Relaxed structures from a DFT study of a free-standing (110) film of 4 cation layers cut from rutile (P42/mnm) TiO2; 2×1 cell, with 1 H2O taken up on each face per 38 Å² cell

They can include metastable forms, forms that only their symmetry keeps from distorting, and reference structures, such as a clean host or a free molecule. Many lattices were held, and may come from another functional. Learned potentials proposed many of the starting structures, and made any amorphous part.

A film (4 H, 34 O and 16 Ti atoms), relaxed in r2SCAN+rVV10:
54
Lattice="5.9013 0 0 0 6.4826 0 0 0 28.9" pbc="T T F"
H 5.213 0.132 6.989
O 0.076 0.454 7.479
H 0.028 1.436 7.464
O 2.944 3.246 8.247
O 5.896 3.155 8.235
Ti 1.481 3.291 9.33
Ti 4.41 3.283 9.332
O 1.474 5.284 9.406
O 4.42 5.297 9.357
O 1.509 1.281 9.538
O 4.374 1.284 9.535
Ti 0.002 0.039 9.684
Ti 2.946 0.034 9.802
O 2.948 3.329 10.792
O 5.891 3.32 10.782
O 5.892 6.475 11.528
O 2.948 6.447 11.575
Ti 2.944 3.261 12.621
Ti 5.894 3.258 12.597
O 1.472 1.978 12.764
O 4.418 1.978 12.767
O 1.465 4.528 12.829
O 4.425 4.528 12.831
Ti 1.458 0.011 12.958
Ti 4.431 0.012 12.959
O 2.944 0.032 14.104
O 5.896 0.035 14.108
O 2.945 3.218 14.794
O 5.894 3.216 14.79
Ti 1.457 3.236 15.94
Ti 4.43 3.237 15.939
O 1.471 1.272 16.132
O 4.418 1.272 16.135
O 1.465 5.205 16.068
O 4.425 5.204 16.07
Ti 2.944 6.471 16.278
Ti 5.895 6.473 16.302
O 2.942 3.285 17.323
O 5.899 3.257 17.37
O 2.941 6.404 18.107
O 5.899 6.413 18.117
Ti 2.943 3.217 19.096
Ti 5.887 3.211 19.214
O 1.514 1.966 19.363
O 4.38 1.97 19.362
O 1.469 4.436 19.541
O 4.415 4.449 19.492
Ti 1.478 6.45 19.566
Ti 4.408 6.442 19.569
O 2.944 0.004 20.652
O 5.894 0.095 20.663
H 5.86 1.818 21.437
O 5.812 2.8 21.42
H 0.674 3.123 21.911
